Relaxed structures from a DFT study of these cases:
- a single Cu adatom on bare monoclinic HfO2(-111)
- a 2-atom Cu cluster on bare monoclinic HfO2(-111)
- a 3-atom Cu cluster on bare monoclinic HfO2(-111)
- a 4-atom Cu cluster on bare monoclinic HfO2(-111)
- a 5-atom Cu cluster on bare monoclinic HfO2(-111)
- a 6-atom Cu cluster on bare monoclinic HfO2(-111)

They can include metastable forms and reference structures, such as a clean host or a free molecule. Learned potentials proposed many of the starting structures, and made any amorphous part.

A slab (Cu4Hf36O72), relaxed in r2SCAN+rVV10 with the first 36 atoms held:
112
Lattice="11.8704 0 0 -4.9449 11.0328 0 0 0 27.3" pbc="T T F"
O 7.924 3.174 2
O 2.319 6.852 2
O -3.286 10.529 2
O 10.59 0.416 2.448
O 4.985 4.093 2.448
O -0.62 7.771 2.448
O 4.385 0.5 2.553
O -1.22 4.177 2.553
O 5.045 7.855 2.553
O 8.164 0.628 2.949
Hf 9.442 2.306 2.904
O 2.559 4.306 2.949
Hf 3.837 5.984 2.904
O -3.046 7.983 2.949
Hf -1.768 9.662 2.904
O 1.771 1.988 3.136
O 8.036 5.665 3.136
O 2.431 9.343 3.136
Hf 3.79 2.556 3.16
Hf -1.815 6.234 3.16
Hf 4.451 9.911 3.16
Hf 6.25 0.095 3.445
Hf 0.579 0.316 3.425
Hf 0.645 3.772 3.445
Hf 6.844 3.994 3.425
Hf 6.91 7.45 3.445
Hf 1.239 7.671 3.425
O 5.826 2.098 3.943
O 0.221 5.776 3.943
O 6.486 9.454 3.943
O -0.571 2.208 4.154
O 5.695 5.886 4.154
O 0.09 9.564 4.154
O 8.513 3.06 4.492
O 2.908 6.738 4.492
O -2.697 10.416 4.492
O 3.74 2.913 5.117
O -1.865 6.573 5.126
O 4.395 10.258 5.137
O 6.641 0.168 5.498
O 1.026 3.863 5.497
O 7.3 7.539 5.495
O 0.225 0.27 5.734
O 6.488 3.944 5.733
O 0.894 7.628 5.727
Hf 5.496 2.019 6.035
Hf -0.117 5.704 6.027
Hf 6.139 9.388 6.031
O 4.213 0.426 6.161
O -1.388 4.109 6.223
O 4.875 7.783 6.169
Hf -0.288 2.25 6.3
Hf 5.981 5.918 6.275
Hf 0.377 9.601 6.271
Hf 8.531 3.509 6.501
Hf 2.943 7.228 6.498
Hf -2.671 10.906 6.489
O 9.652 1.667 6.582
O 4.058 5.348 6.615
O -1.568 9.039 6.58
Hf 2.766 3.756 6.719
Hf -2.836 7.455 6.722
Hf 8.364 0.093 6.766
O 1.756 1.847 7.037
O 8.045 5.506 7.03
O 2.425 9.195 7.067
O 7.231 1.92 7.256
O 1.626 5.616 7.267
O -3.994 9.292 7.274
O 4.436 2.806 7.606
O -1.072 6.598 7.62
O 5.173 10.22 7.661
O -0.257 2.694 8.328
O 6.068 6.505 8.276
O 0.401 10.108 8.277
O 3.279 7.24 8.619
O -2.39 10.942 8.612
O 8.879 3.565 8.651
O 2.427 3.695 8.822
O -3.172 7.381 8.8
O 8.036 0.039 8.857
O 6.393 3.846 9.193
Hf 7.733 5.435 9.239
Hf 1.419 1.768 9.325
Hf 2.032 5.698 9.312
Hf -3.597 9.363 9.325
Hf 7.584 2.052 9.427
Hf 2.087 9.177 9.352
Hf 4.449 3.241 9.559
Hf -1.105 6.977 9.573
O 0.92 7.494 9.611
Hf 5.142 10.547 9.632
O 0.227 0.101 9.653
O 5.679 1.523 9.833
O 0.121 5.181 9.816
Hf -1.192 3.589 9.907
Hf 5.096 7.121 9.87
O 6.4 8.786 9.931
Hf -0.527 10.864 9.863
O 3.888 5.28 10.218
O -2.289 5.475 10.239
O -1.724 8.983 10.207
O 9.539 1.485 10.28
O 3.263 1.685 10.311
O 3.944 9.013 10.326
O 0.422 2.616 10.828
O 6.587 6.076 10.81
O 0.994 9.992 10.767
Cu 7.277 4.354 11.688
Cu 8.805 2.581 11.756
Cu -0.606 3.088 12.4
Cu 9.456 4.394 12.916

A slab (Cu4Hf36O72), relaxed in PBEsol with the first 36 atoms held:
112
Lattice="11.8704 0 0 -4.9449 11.0328 0 0 0 27.3" pbc="T T F"
O 7.924 3.174 2
O 2.319 6.852 2
O -3.286 10.529 2
O 10.59 0.416 2.448
O 4.985 4.093 2.448
O -0.62 7.771 2.448
O 4.385 0.5 2.553
O -1.22 4.177 2.553
O 5.045 7.855 2.553
O 8.164 0.628 2.949
Hf 9.442 2.306 2.904
O 2.559 4.306 2.949
Hf 3.837 5.984 2.904
O -3.046 7.983 2.949
Hf -1.768 9.662 2.904
O 1.771 1.988 3.136
O 8.036 5.665 3.136
O 2.431 9.343 3.136
Hf 3.79 2.556 3.16
Hf -1.815 6.234 3.16
Hf 4.451 9.911 3.16
Hf 6.25 0.095 3.445
Hf 0.579 0.316 3.425
Hf 0.645 3.772 3.445
Hf 6.844 3.994 3.425
Hf 6.91 7.45 3.445
Hf 1.239 7.671 3.425
O 5.826 2.098 3.943
O 0.221 5.776 3.943
O 6.486 9.454 3.943
O -0.571 2.208 4.154
O 5.695 5.886 4.154
O 0.09 9.564 4.154
O 8.513 3.06 4.492
O 2.908 6.738 4.492
O -2.697 10.416 4.492
O 3.73 2.893 5.13
O -1.871 6.563 5.125
O 4.389 10.225 5.133
O 6.629 0.177 5.497
O 1.03 3.847 5.5
O 7.287 7.537 5.492
O 0.228 0.258 5.728
O 6.495 3.936 5.728
O 0.884 7.619 5.72
Hf 5.473 2.02 6.019
Hf -0.105 5.697 6.037
Hf 6.134 9.367 6.03
O 4.209 0.424 6.205
O -1.376 4.097 6.236
O 4.875 7.778 6.248
Hf -0.283 2.234 6.277
Hf 5.992 5.913 6.274
Hf 0.369 9.591 6.268
Hf 8.538 3.526 6.487
Hf 2.913 7.192 6.514
Hf -2.681 10.886 6.489
O 9.633 1.662 6.551
O 4.053 5.355 6.576
O -1.58 9.036 6.567
Hf 8.367 0.074 6.739
Hf -2.842 7.432 6.737
Hf 2.762 3.788 6.761
O 8.058 5.5 7.023
O 2.4 9.181 7.049
O 1.752 1.834 7.059
O 7.22 1.918 7.271
O 1.636 5.612 7.265
O -3.999 9.268 7.28
O 4.509 2.877 7.622
O -1.101 6.606 7.602
O 5.181 10.261 7.645
O -0.309 2.583 8.315
O 6.091 6.363 8.275
O 0.373 10.046 8.293
O 8.823 3.566 8.624
O -2.435 10.926 8.618
O 3.214 7.298 8.694
O 2.391 3.651 8.824
O -3.184 7.341 8.837
O 3.078 11.02 8.814
Hf 1.431 1.751 9.311
Hf 7.599 1.981 9.321
Hf 7.687 5.411 9.337
Hf 2.017 9.126 9.341
Hf -3.624 9.354 9.328
Hf 2.024 5.659 9.492
Hf 4.47 3.18 9.583
O 0.009 5.101 9.562
Hf -1.153 6.875 9.573
O 0.842 7.442 9.634
Hf 5.118 10.618 9.612
O 0.217 0.113 9.739
O 6.509 3.746 9.662
O 5.702 1.427 9.821
Hf -1.223 3.48 9.839
Hf 5.054 7.155 9.8
O 6.305 8.823 9.792
O 4.098 5.192 9.894
Hf -0.558 10.8 9.883
O 9.467 1.592 10.224
O -1.769 8.966 10.211
O 3.26 1.636 10.314
O -2.335 5.341 10.338
O 3.855 9.194 10.448
O 0.362 2.679 10.828
O 6.629 6.222 10.835
O 0.946 9.923 10.791
Cu 1.408 4.117 11.596
Cu 3.679 7.983 11.98
Cu 2.925 5.759 12.136
Cu 5.278 6.344 12.232

A slab (Cu4Hf36O72), relaxed in rev-vdW-DF2 with the first 36 atoms held:
112
Lattice="11.8704 0 0 -4.9449 11.0328 0 0 0 27.3" pbc="T T F"
O 7.924 3.174 2
O 2.319 6.852 2
O -3.286 10.529 2
O 10.59 0.416 2.448
O 4.985 4.093 2.448
O -0.62 7.771 2.448
O 4.385 0.5 2.553
O -1.22 4.177 2.553
O 5.045 7.855 2.553
O 8.164 0.628 2.949
Hf 9.442 2.306 2.904
O 2.559 4.306 2.949
Hf 3.837 5.984 2.904
O -3.046 7.983 2.949
Hf -1.768 9.662 2.904
O 1.771 1.988 3.136
O 8.036 5.665 3.136
O 2.431 9.343 3.136
Hf 3.79 2.556 3.16
Hf -1.815 6.234 3.16
Hf 4.451 9.911 3.16
Hf 6.25 0.095 3.445
Hf 0.579 0.316 3.425
Hf 0.645 3.772 3.445
Hf 6.844 3.994 3.425
Hf 6.91 7.45 3.445
Hf 1.239 7.671 3.425
O 5.826 2.098 3.943
O 0.221 5.776 3.943
O 6.486 9.454 3.943
O -0.571 2.208 4.154
O 5.695 5.886 4.154
O 0.09 9.564 4.154
O 8.513 3.06 4.492
O 2.908 6.738 4.492
O -2.697 10.416 4.492
O 3.725 2.894 5.146
O -1.875 6.562 5.14
O 4.384 10.224 5.148
O 6.633 0.177 5.511
O 1.034 3.847 5.515
O 7.291 7.538 5.506
O 0.225 0.255 5.748
O 6.49 3.934 5.748
O 0.882 7.616 5.739
Hf 5.474 2.023 6.04
Hf -0.104 5.699 6.059
Hf 6.135 9.369 6.051
O 4.208 0.423 6.23
Hf -0.285 2.232 6.301
O -1.377 4.096 6.264
Hf 5.992 5.914 6.301
O 4.872 7.777 6.273
Hf 0.369 9.59 6.293
Hf 8.534 3.521 6.506
Hf 2.912 7.184 6.538
Hf -2.683 10.88 6.51
O 9.628 1.657 6.564
O 4.051 5.346 6.597
O -1.583 9.03 6.58
Hf 8.365 0.064 6.767
Hf 2.757 3.777 6.793
Hf -2.844 7.422 6.764
O 1.754 1.83 7.089
O 8.055 5.498 7.051
O 2.402 9.175 7.081
O 7.212 1.913 7.31
O 1.629 5.606 7.306
O -4.006 9.261 7.32
O -1.094 6.606 7.643
O 4.512 2.87 7.666
O 5.189 10.258 7.685
O 6.072 6.347 8.325
O 0.362 10.023 8.341
O -0.326 2.545 8.359
O 8.824 3.56 8.657
O 3.213 7.285 8.741
O -2.43 10.917 8.655
O 2.387 3.639 8.877
O -3.185 7.329 8.882
O 3.076 11.011 8.855
Hf 1.426 1.74 9.367
Hf 7.594 1.972 9.373
Hf 7.683 5.408 9.394
Hf 2.017 9.119 9.396
Hf -3.627 9.341 9.383
Hf 4.468 3.167 9.639
O 0.001 5.081 9.587
Hf 2.016 5.643 9.556
Hf -1.154 6.862 9.631
O 6.506 3.739 9.731
O 0.842 7.429 9.714
Hf 5.117 10.61 9.667
O 0.219 0.1 9.813
O 6.302 8.805 9.838
O 5.697 1.411 9.867
Hf -1.233 3.463 9.896
Hf 5.044 7.14 9.877
Hf -0.567 10.784 9.949
O 4.085 5.179 9.988
O 9.455 1.585 10.3
O -1.778 8.954 10.291
O 3.251 1.625 10.396
O -2.339 5.327 10.416
O 3.857 9.181 10.503
O 0.361 2.671 10.888
O 6.636 6.221 10.9
O 0.959 9.925 10.861
Cu 1.385 4.129 11.728
Cu 3.704 8.029 12.124
Cu 2.894 5.797 12.272
Cu 5.304 6.359 12.364

A slab (Cu4Hf36O72), relaxed in PBEsol with the first 36 atoms held:
112
Lattice="11.8704 0 0 -4.9449 11.0328 0 0 0 27.3" pbc="T T F"
O 7.924 3.174 2
O 2.319 6.852 2
O -3.286 10.529 2
O 10.59 0.416 2.448
O 4.985 4.093 2.448
O -0.62 7.771 2.448
O 4.385 0.5 2.553
O -1.22 4.177 2.553
O 5.045 7.855 2.553
O 8.164 0.628 2.949
Hf 9.442 2.306 2.904
O 2.559 4.306 2.949
Hf 3.837 5.984 2.904
O -3.046 7.983 2.949
Hf -1.768 9.662 2.904
O 1.771 1.988 3.136
O 8.036 5.665 3.136
O 2.431 9.343 3.136
Hf 3.79 2.556 3.16
Hf -1.815 6.234 3.16
Hf 4.451 9.911 3.16
Hf 6.25 0.095 3.445
Hf 0.579 0.316 3.425
Hf 0.645 3.772 3.445
Hf 6.844 3.994 3.425
Hf 6.91 7.45 3.445
Hf 1.239 7.671 3.425
O 5.826 2.098 3.943
O 0.221 5.776 3.943
O 6.486 9.454 3.943
O -0.571 2.208 4.154
O 5.695 5.886 4.154
O 0.09 9.564 4.154
O 8.513 3.06 4.492
O 2.908 6.738 4.492
O -2.697 10.416 4.492
O 3.742 2.903 5.128
O -1.872 6.583 5.139
O 4.398 10.261 5.116
O 6.63 0.187 5.49
O 1.03 3.866 5.495
O 7.301 7.519 5.499
O 0.224 0.266 5.729
O 6.505 3.95 5.728
O 0.886 7.618 5.73
Hf 5.478 2.017 6.024
Hf -0.134 5.709 6.033
Hf 6.159 9.37 6.034
O 4.204 0.432 6.19
O -1.399 4.106 6.166
O 4.875 7.775 6.178
Hf -0.283 2.245 6.27
Hf 5.981 5.925 6.269
Hf 0.379 9.607 6.273
Hf 8.541 3.537 6.486
Hf 2.927 7.221 6.491
Hf -2.69 10.865 6.503
O 9.657 1.676 6.609
O 4.038 5.356 6.569
O -1.548 9.031 6.587
Hf 8.369 0.076 6.724
Hf 2.771 3.777 6.729
Hf -2.835 7.466 6.776
O 1.774 1.839 7.019
O 2.412 9.195 7.033
O 8.029 5.517 7.078
O 7.225 1.93 7.269
O 1.615 5.603 7.28
O -3.974 9.267 7.255
O 4.527 2.899 7.631
O 5.091 10.17 7.59
O -1.096 6.547 7.669
O -0.192 2.853 8.261
O 6.003 6.388 8.29
O 0.445 10.157 8.268
O 8.856 3.582 8.611
O 3.24 7.245 8.607
O -2.368 10.949 8.637
O 8.045 0.018 8.826
O 2.442 3.686 8.819
O -3.181 7.391 8.864
O 0.122 0.17 9.138
Hf 1.484 1.752 9.222
Hf 7.624 2.018 9.315
Hf 7.73 5.45 9.273
Hf 2.009 5.679 9.331
Hf 2.067 9.151 9.333
Hf -3.596 9.416 9.46
Hf 5.12 10.593 9.547
Hf 4.494 3.252 9.595
O 6.515 3.833 9.625
Hf -1.129 6.917 9.648
O 0.894 7.461 9.596
O 6.318 8.849 9.732
Hf 5.039 7.193 9.829
O 5.735 1.518 9.871
Hf -1.165 3.453 9.854
Hf -0.509 10.849 9.87
O 0.142 5.125 9.967
O -1.563 8.952 10.065
O 9.49 1.624 10.197
O 3.886 5.303 10.217
O 3.314 1.727 10.271
O -2.321 5.316 10.287
O 3.924 9.028 10.297
O 0.303 2.387 10.79
O 6.625 6.33 10.804
O 1.014 9.966 10.768
Cu 0.682 0.603 11.538
Cu 7.865 7.274 11.808
Cu -3.464 9.586 12.157
Cu -2.132 7.814 12.925

A slab (Cu4Hf36O72), relaxed in rev-vdW-DF2 with the first 36 atoms held:
112
Lattice="11.8704 0 0 -4.9449 11.0328 0 0 0 27.3" pbc="T T F"
O 7.924 3.174 2
O 2.319 6.852 2
O -3.286 10.529 2
O 10.59 0.416 2.448
O 4.985 4.093 2.448
O -0.62 7.771 2.448
O 4.385 0.5 2.553
O -1.22 4.177 2.553
O 5.045 7.855 2.553
O 8.164 0.628 2.949
Hf 9.442 2.306 2.904
O 2.559 4.306 2.949
Hf 3.837 5.984 2.904
O -3.046 7.983 2.949
Hf -1.768 9.662 2.904
O 1.771 1.988 3.136
O 8.036 5.665 3.136
O 2.431 9.343 3.136
Hf 3.79 2.556 3.16
Hf -1.815 6.234 3.16
Hf 4.451 9.911 3.16
Hf 6.25 0.095 3.445
Hf 0.579 0.316 3.425
Hf 0.645 3.772 3.445
Hf 6.844 3.994 3.425
Hf 6.91 7.45 3.445
Hf 1.239 7.671 3.425
O 5.826 2.098 3.943
O 0.221 5.776 3.943
O 6.486 9.454 3.943
O -0.571 2.208 4.154
O 5.695 5.886 4.154
O 0.09 9.564 4.154
O 8.513 3.06 4.492
O 2.908 6.738 4.492
O -2.697 10.416 4.492
O 3.738 2.905 5.143
O 4.396 10.267 5.13
O -1.874 6.588 5.154
O 6.636 0.189 5.504
O 1.037 3.868 5.51
O 7.308 7.522 5.513
O 6.5 3.948 5.748
O 0.221 0.264 5.752
O 0.882 7.617 5.752
Hf 5.479 2.021 6.046
Hf -0.133 5.712 6.054
Hf 6.159 9.373 6.056
O 4.202 0.432 6.211
O -1.402 4.105 6.179
O 4.872 7.774 6.191
Hf -0.282 2.247 6.295
Hf 5.981 5.926 6.293
Hf 0.38 9.609 6.298
Hf 8.539 3.531 6.506
Hf 2.925 7.215 6.513
Hf -2.692 10.861 6.526
O 9.657 1.671 6.636
O 4.037 5.351 6.592
O -1.549 9.026 6.615
Hf 8.368 0.067 6.752
Hf 2.77 3.768 6.759
Hf -2.838 7.457 6.807
O 1.774 1.836 7.053
O 8.029 5.514 7.105
O 2.412 9.192 7.06
O 7.218 1.925 7.309
O 1.607 5.597 7.321
O -3.982 9.261 7.296
O 5.089 10.153 7.634
O 4.531 2.89 7.678
O -1.095 6.534 7.713
O -0.199 2.855 8.303
O 5.996 6.383 8.331
O 0.44 10.151 8.312
O 8.857 3.579 8.644
O 3.246 7.244 8.643
O -2.364 10.949 8.678
O 8.045 0.013 8.872
O 2.442 3.682 8.866
O -3.184 7.388 8.916
O 0.118 0.171 9.19
Hf 1.477 1.752 9.278
Hf 7.726 5.448 9.323
Hf 7.622 2.014 9.368
Hf 2.006 5.676 9.384
Hf 2.067 9.15 9.39
Hf -3.599 9.413 9.519
O 0.89 7.462 9.641
Hf 5.118 10.587 9.605
Hf 4.489 3.247 9.656
O 6.512 3.831 9.685
Hf -1.131 6.912 9.704
O 6.319 8.842 9.799
O 5.733 1.51 9.927
Hf -1.174 3.453 9.913
Hf 5.033 7.184 9.891
Hf -0.514 10.843 9.93
O 0.141 5.123 10.03
O -1.568 8.948 10.136
O 9.486 1.622 10.271
O 3.878 5.301 10.292
O 3.303 1.721 10.351
O -2.333 5.311 10.358
O 3.918 9.019 10.378
O 1.018 9.964 10.838
O 0.308 2.399 10.853
O 6.626 6.322 10.867
Cu 0.695 0.614 11.657
Cu 7.862 7.239 11.945
Cu -3.441 9.575 12.252
Cu -2.091 7.777 13.048

A slab (Cu5Hf36O72, net moment 1 μB), relaxed in r2SCAN+rVV10 with the first 36 atoms held:
113
Lattice="11.8704 0 0 -4.9449 11.0328 0 0 0 27.3" pbc="T T F"
O 7.924 3.174 2
O 2.319 6.852 2
O -3.286 10.529 2
O 10.59 0.416 2.448
O 4.985 4.093 2.448
O -0.62 7.771 2.448
O 4.385 0.5 2.553
O -1.22 4.177 2.553
O 5.045 7.855 2.553
O 8.164 0.628 2.949
Hf 9.442 2.306 2.904
O 2.559 4.306 2.949
Hf 3.837 5.984 2.904
O -3.046 7.983 2.949
Hf -1.768 9.662 2.904
O 1.771 1.988 3.136
O 8.036 5.665 3.136
O 2.431 9.343 3.136
Hf 3.79 2.556 3.16
Hf -1.815 6.234 3.16
Hf 4.451 9.911 3.16
Hf 6.25 0.095 3.445
Hf 0.579 0.316 3.425
Hf 0.645 3.772 3.445
Hf 6.844 3.994 3.425
Hf 6.91 7.45 3.445
Hf 1.239 7.671 3.425
O 5.826 2.098 3.943
O 0.221 5.776 3.943
O 6.486 9.454 3.943
O -0.571 2.208 4.154
O 5.695 5.886 4.154
O 0.09 9.564 4.154
O 8.513 3.06 4.492
O 2.908 6.738 4.492
O -2.697 10.416 4.492
O 3.735 2.904 5.133
O -1.867 6.581 5.123
O 4.396 10.243 5.133
O 6.639 0.177 5.498
O 1.035 3.851 5.502
O 7.294 7.541 5.496
O 0.23 0.266 5.731
O 6.491 3.941 5.737
O 0.888 7.623 5.735
Hf 5.481 2.028 6.025
Hf -0.11 5.707 6.049
Hf 6.141 9.373 6.034
O 4.208 0.431 6.176
O -1.382 4.102 6.201
O 4.873 7.786 6.215
Hf -0.287 2.244 6.271
Hf 5.987 5.926 6.29
Hf 0.368 9.594 6.27
Hf 8.539 3.541 6.49
Hf 2.928 7.191 6.515
Hf -2.673 10.894 6.481
O 9.639 1.669 6.558
O 4.052 5.353 6.584
O -1.569 9.039 6.589
Hf 8.376 0.085 6.734
Hf -2.837 7.428 6.738
Hf 2.765 3.785 6.76
O 8.04 5.514 7.03
O 1.761 1.843 7.06
O 2.424 9.187 7.052
O 7.221 1.919 7.277
O 1.633 5.604 7.277
O -3.995 9.28 7.281
O 4.511 2.864 7.639
O -1.142 6.548 7.614
O 5.185 10.255 7.651
O -0.286 2.654 8.298
O 6.05 6.415 8.285
O 0.429 10.146 8.267
O 8.848 3.554 8.605
O -2.401 10.939 8.604
O 3.244 7.285 8.671
O 2.42 3.698 8.843
O -3.167 7.371 8.848
O 3.094 11.029 8.828
Hf 1.43 1.779 9.288
Hf 7.616 1.997 9.326
Hf 7.669 5.461 9.343
O 0.803 7.509 9.293
Hf 2.087 9.115 9.26
Hf -3.614 9.369 9.327
Hf 1.992 5.709 9.455
Hf 4.495 3.186 9.602
O 6.522 3.762 9.64
O 0.03 5.139 9.62
Hf -1.158 6.903 9.607
Hf 5.135 10.619 9.619
O 0.231 0.144 9.671
Hf -1.231 3.503 9.837
O 6.346 8.866 9.843
Hf -0.573 10.847 9.826
O 5.719 1.44 9.859
Hf 5.108 7.169 9.923
O 4.151 5.206 9.982
O 9.483 1.61 10.228
O -1.744 9.007 10.214
O 3.259 1.646 10.299
O -2.34 5.335 10.322
O 3.91 9.131 10.405
O 0.357 2.659 10.807
O 6.655 6.303 10.786
O 0.932 9.922 10.787
Cu 1.463 3.94 11.721
Cu 3.329 5.38 11.782
Cu 3.019 7.796 11.787
Cu 0.716 8.373 11.874
Cu 1.292 6.217 12.36

A slab (Cu5Hf36O72, net moment 1 μB), relaxed in r2SCAN+rVV10 with the first 36 atoms held:
113
Lattice="11.8704 0 0 -4.9449 11.0328 0 0 0 27.3" pbc="T T F"
O 7.924 3.174 2
O 2.319 6.852 2
O -3.286 10.529 2
O 10.59 0.416 2.448
O 4.985 4.093 2.448
O -0.62 7.771 2.448
O 4.385 0.5 2.553
O -1.22 4.177 2.553
O 5.045 7.855 2.553
O 8.164 0.628 2.949
Hf 9.442 2.306 2.904
O 2.559 4.306 2.949
Hf 3.837 5.984 2.904
O -3.046 7.983 2.949
Hf -1.768 9.662 2.904
O 1.771 1.988 3.136
O 8.036 5.665 3.136
O 2.431 9.343 3.136
Hf 3.79 2.556 3.16
Hf -1.815 6.234 3.16
Hf 4.451 9.911 3.16
Hf 6.25 0.095 3.445
Hf 0.579 0.316 3.425
Hf 0.645 3.772 3.445
Hf 6.844 3.994 3.425
Hf 6.91 7.45 3.445
Hf 1.239 7.671 3.425
O 5.826 2.098 3.943
O 0.221 5.776 3.943
O 6.486 9.454 3.943
O -0.571 2.208 4.154
O 5.695 5.886 4.154
O 0.09 9.564 4.154
O 8.513 3.06 4.492
O 2.908 6.738 4.492
O -2.697 10.416 4.492
O 3.738 2.91 5.131
O -1.866 6.588 5.122
O 4.399 10.25 5.133
O 6.639 0.18 5.497
O 1.036 3.85 5.501
O 7.296 7.542 5.496
O 0.232 0.267 5.733
O 6.493 3.943 5.738
O 0.887 7.624 5.733
Hf 5.482 2.028 6.025
Hf 6.142 9.372 6.035
Hf -0.111 5.708 6.052
O 4.205 0.434 6.162
O -1.385 4.101 6.187
O 4.871 7.788 6.201
Hf -0.286 2.245 6.268
Hf 5.989 5.929 6.287
Hf 0.368 9.595 6.268
Hf 8.542 3.543 6.489
Hf 2.928 7.194 6.513
Hf -2.672 10.897 6.48
O 9.643 1.669 6.565
O 4.058 5.353 6.592
O -1.565 9.04 6.602
Hf 8.377 0.087 6.731
Hf -2.832 7.427 6.741
Hf 2.766 3.79 6.758
O 8.039 5.515 7.037
O 2.426 9.191 7.045
O 1.764 1.845 7.059
O 7.224 1.92 7.278
O 1.637 5.604 7.268
O -3.994 9.281 7.285
O 4.509 2.858 7.642
O -1.154 6.529 7.614
O 5.18 10.243 7.655
O -0.273 2.68 8.291
O 6.063 6.447 8.28
O 0.439 10.185 8.255
O 8.859 3.555 8.602
O -2.395 10.945 8.602
O 3.256 7.287 8.661
O 8.044 -0.001 8.829
O 2.428 3.711 8.843
O -3.157 7.38 8.858
O 0.799 7.528 9.207
Hf 2.088 9.123 9.245
Hf 1.437 1.785 9.279
Hf 7.621 2.001 9.325
Hf 7.681 5.468 9.341
Hf -3.611 9.376 9.328
Hf 1.995 5.723 9.451
O 0.225 0.156 9.641
Hf 4.501 3.199 9.602
O 6.527 3.774 9.61
O 0.041 5.151 9.635
Hf -1.147 6.912 9.62
Hf 5.135 10.62 9.62
Hf -1.226 3.508 9.833
Hf -0.566 10.863 9.82
O 5.73 1.455 9.886
Hf 5.116 7.174 9.915
O 6.353 8.879 9.872
O 4.162 5.214 9.994
O 9.49 1.612 10.227
O -1.74 9.026 10.221
O 3.263 1.655 10.295
O -2.335 5.334 10.321
O 3.903 9.121 10.41
O 0.359 2.652 10.803
O 6.657 6.302 10.784
O 0.936 9.919 10.775
Cu 1.487 3.891 11.729
Cu 2.936 7.779 11.709
Cu 0.592 8.306 11.741
Cu 3.313 5.362 11.782
Cu 1.224 6.178 12.259

A slab (Cu5Hf36O72, net moment 1 μB), relaxed in r2SCAN+rVV10 with the first 36 atoms held:
113
Lattice="11.8704 0 0 -4.9449 11.0328 0 0 0 27.3" pbc="T T F"
O 7.924 3.174 2
O 2.319 6.852 2
O -3.286 10.529 2
O 10.59 0.416 2.448
O 4.985 4.093 2.448
O -0.62 7.771 2.448
O 4.385 0.5 2.553
O -1.22 4.177 2.553
O 5.045 7.855 2.553
O 8.164 0.628 2.949
Hf 9.442 2.306 2.904
O 2.559 4.306 2.949
Hf 3.837 5.984 2.904
O -3.046 7.983 2.949
Hf -1.768 9.662 2.904
O 1.771 1.988 3.136
O 8.036 5.665 3.136
O 2.431 9.343 3.136
Hf 3.79 2.556 3.16
Hf -1.815 6.234 3.16
Hf 4.451 9.911 3.16
Hf 6.25 0.095 3.445
Hf 0.579 0.316 3.425
Hf 0.645 3.772 3.445
Hf 6.844 3.994 3.425
Hf 6.91 7.45 3.445
Hf 1.239 7.671 3.425
O 5.826 2.098 3.943
O 0.221 5.776 3.943
O 6.486 9.454 3.943
O -0.571 2.208 4.154
O 5.695 5.886 4.154
O 0.09 9.564 4.154
O 8.513 3.06 4.492
O 2.908 6.738 4.492
O -2.697 10.416 4.492
O 3.738 2.91 5.132
O -1.865 6.589 5.121
O 4.4 10.25 5.132
O 6.639 0.179 5.497
O 1.037 3.85 5.501
O 7.296 7.542 5.495
O 0.232 0.268 5.733
O 6.493 3.942 5.738
O 0.887 7.625 5.733
Hf 5.482 2.028 6.025
Hf 6.142 9.372 6.035
Hf -0.109 5.708 6.051
O 4.205 0.434 6.161
O -1.384 4.102 6.185
O 4.871 7.788 6.201
Hf -0.286 2.246 6.268
Hf 5.988 5.928 6.287
Hf 0.368 9.595 6.268
Hf 8.543 3.545 6.489
Hf 2.928 7.195 6.514
Hf -2.671 10.898 6.48
O 9.644 1.668 6.565
O 4.058 5.354 6.591
O -1.564 9.04 6.602
Hf 8.377 0.088 6.731
Hf -2.833 7.428 6.739
Hf 2.766 3.791 6.759
O 8.04 5.515 7.035
O 2.426 9.191 7.046
O 1.764 1.846 7.061
O 7.224 1.921 7.278
O 1.637 5.605 7.269
O -3.993 9.282 7.283
O 4.509 2.857 7.642
O -1.153 6.529 7.613
O 5.181 10.243 7.654
O -0.272 2.684 8.29
O 6.065 6.447 8.278
O 0.44 10.186 8.255
O 8.86 3.556 8.602
O -2.393 10.945 8.602
O 3.255 7.289 8.663
O 8.045 -0.001 8.829
O 2.429 3.712 8.844
O -3.157 7.38 8.854
O 0.799 7.529 9.215
Hf 2.089 9.123 9.247
Hf 1.439 1.786 9.279
Hf 7.623 2.001 9.324
Hf 7.682 5.469 9.34
Hf -3.61 9.376 9.326
Hf 1.994 5.723 9.457
O 0.227 0.157 9.639
Hf 4.503 3.198 9.602
O 6.529 3.773 9.609
O 0.042 5.154 9.639
Hf -1.149 6.914 9.614
Hf 5.138 10.621 9.619
Hf -1.225 3.51 9.831
Hf -0.566 10.863 9.82
O 5.731 1.454 9.886
Hf 5.118 7.175 9.913
O 6.356 8.88 9.871
O 4.169 5.215 9.986
O 9.492 1.613 10.226
O -1.739 9.024 10.218
O 3.265 1.654 10.295
O -2.335 5.336 10.32
O 3.906 9.123 10.41
O 0.361 2.653 10.802
O 6.661 6.305 10.782
O 0.935 9.919 10.776
Cu 1.494 3.893 11.724
Cu 2.958 7.781 11.708
Cu 3.329 5.357 11.773
Cu 0.625 8.308 11.754
Cu 1.253 6.179 12.271
